Relaxed structures: P4/mmm FePt(101) on R-3m PdCoO2(01-12)

4 cells of FePt(101) on 3 of PdCoO2(01-12), with [010] along [2-1-10]; the film is strained by +3.3% and −0.1% in the plane and −1.8% along its normal. The learned potential PET-MAD placed the film on the substrate, for up to three pairs of terminations. DFT then relaxed up to 6 Å on each side of the interface, with the rest of the substrate held and the rest of the film rigid, and the same atoms of each slab alone.

The interface (15 Co, 24 Fe, 30 O, 15 Pd and 24 Pt atoms), relaxed in r2SCAN+rVV10:
108
Lattice="2.817 0 0 0 18.3991 0 0 0 38.4" pbc="T T F"
O 1.409 2.368 7.663
O 1.409 8.501 7.663
O 1.409 14.634 7.663
Pd 1.411 0.484 8.233
Co 0.001 3.41 8.206
Pd 1.411 6.617 8.233
Co 0.001 9.543 8.206
Pd 1.411 12.75 8.233
Co 0.001 15.676 8.206
O 1.41 4.635 8.649
O 1.41 10.768 8.649
O 1.41 16.901 8.649
O 0.001 3.045 10.008
O 0.001 9.178 10.008
O 0.001 15.311 10.008
Pd 0.001 1.116 10.54
Co 1.408 4.186 10.512
Pd 0.001 7.249 10.54
Co 1.408 10.318 10.512
Pd 0.001 13.382 10.54
Co 1.408 16.451 10.512
O 0.001 5.323 11.049
O 0.001 11.456 11.049
O 0.001 17.59 11.049
O 1.41 3.7 12.345
O 1.41 9.833 12.345
O 1.41 15.966 12.345
Pd 1.409 1.773 12.873
Co 0 4.839 12.873
Pd 1.409 7.906 12.873
Co 0 10.972 12.873
Pd 1.409 14.039 12.873
Co 0 17.105 12.873
O 1.412 5.988 13.387
O 1.403 12.111 13.409
O 1.411 18.247 13.398
O 0.021 4.36 14.689
O 2.786 10.47 14.701
O 0.009 16.621 14.702
Pd 0.022 2.427 15.196
Co 1.435 5.508 15.209
Pd 0.002 8.553 15.237
Co 1.368 11.607 15.237
Pd 2.792 14.676 15.188
Co 1.425 17.774 15.234
O 0.02 0.515 15.737
O 2.768 12.747 15.728
O 0.029 6.638 15.759
O 1.46 4.992 16.998
O 1.328 11.102 17.105
O 1.442 17.317 17.074
Pd 1.461 3.107 17.492
Pd 1.354 15.36 17.495
Co 0.046 0.055 17.619
Co 0.057 6.053 17.612
Pd 1.417 9.135 17.608
Co 2.723 12.279 17.612
O 1.283 13.432 18.007
O 1.46 1.211 18.073
O 1.467 7.179 18.123
Fe 1.629 11.221 19.702
Pt 0.143 4.247 19.834
Fe 1.591 1.814 19.879
Fe 1.558 6.604 19.932
Fe 1.721 15.743 19.929
Pt 0.224 17.936 20.141
Pt 0.188 9.06 20.164
Pt 0.429 13.5 20.185
Pt 0.206 2.349 22.014
Pt 0.233 11.436 21.997
Fe 1.598 4.634 22.051
Pt 0.188 6.945 22.093
Pt 0.284 16.07 22.134
Fe 1.651 0.001 22.268
Fe 1.614 9.175 22.307
Fe 1.736 13.75 22.287
Fe 1.647 12.217 24.235
Pt 0.241 0.777 24.313
Fe 1.635 3.045 24.25
Pt 0.218 5.312 24.274
Fe 1.623 7.62 24.293
Pt 0.221 9.96 24.338
Pt 0.272 14.524 24.345
Fe 1.667 16.848 24.279
Fe 1.646 1.371 26.472
Pt 0.238 3.671 26.472
Fe 1.646 5.971 26.472
Pt 0.238 8.271 26.472
Fe 1.646 10.571 26.472
Pt 0.238 12.871 26.472
Fe 1.646 15.171 26.472
Pt 0.238 17.471 26.472
Pt 0.238 2.057 28.631
Fe 1.646 4.357 28.631
Pt 0.238 6.657 28.631
Fe 1.646 8.957 28.631
Pt 0.238 11.257 28.631
Fe 1.646 13.557 28.631
Pt 0.238 15.857 28.631
Fe 1.646 18.156 28.631
Pt 0.238 0.443 30.789
Fe 1.646 2.743 30.789
Pt 0.238 5.043 30.789
Fe 1.646 7.343 30.789
Pt 0.238 9.643 30.789
Fe 1.646 11.943 30.789
Pt 0.238 14.242 30.789
Fe 1.646 16.542 30.789

The strained slab of P4/mmm FePt(101) alone (24 Fe and 24 Pt atoms), relaxed in r2SCAN+rVV10:
48
Lattice="2.817 0 0 0 18.3991 0 0 0 24" pbc="T T F"
Fe 1.422 2.541 6.461
Fe 1.422 7.141 6.461
Fe 1.422 11.741 6.461
Fe 1.422 16.34 6.462
Pt 0.014 0.254 6.724
Pt 0.014 4.854 6.724
Pt 0.014 9.454 6.724
Pt 0.014 14.054 6.724
Pt 0.014 2.595 8.623
Pt 0.014 7.194 8.623
Pt 0.014 11.794 8.623
Pt 0.014 16.394 8.623
Fe 1.422 0.266 8.885
Fe 1.422 4.866 8.885
Fe 1.422 9.466 8.885
Fe 1.422 14.065 8.885
Pt 0.014 1.067 10.937
Fe 1.422 3.334 10.861
Pt 0.014 5.666 10.937
Fe 1.422 7.934 10.861
Pt 0.014 10.266 10.937
Fe 1.422 12.534 10.861
Pt 0.014 14.866 10.937
Fe 1.422 17.133 10.861
Fe 1.422 1.681 13.079
Pt 0.014 3.98 13.079
Fe 1.422 6.28 13.079
Pt 0.014 8.58 13.079
Fe 1.422 10.88 13.079
Pt 0.014 13.18 13.079
Fe 1.422 15.48 13.079
Pt 0.014 17.78 13.079
Fe 1.422 0.066 15.238
Pt 0.014 2.366 15.238
Fe 1.422 4.666 15.238
Pt 0.014 6.966 15.238
Fe 1.422 9.266 15.238
Pt 0.014 11.566 15.238
Fe 1.422 13.866 15.238
Pt 0.014 16.166 15.238
Pt 0.014 0.752 17.396
Fe 1.422 3.052 17.396
Pt 0.014 5.352 17.396
Fe 1.422 7.652 17.396
Pt 0.014 9.952 17.396
Fe 1.422 12.252 17.396
Pt 0.014 14.552 17.396
Fe 1.422 16.851 17.396
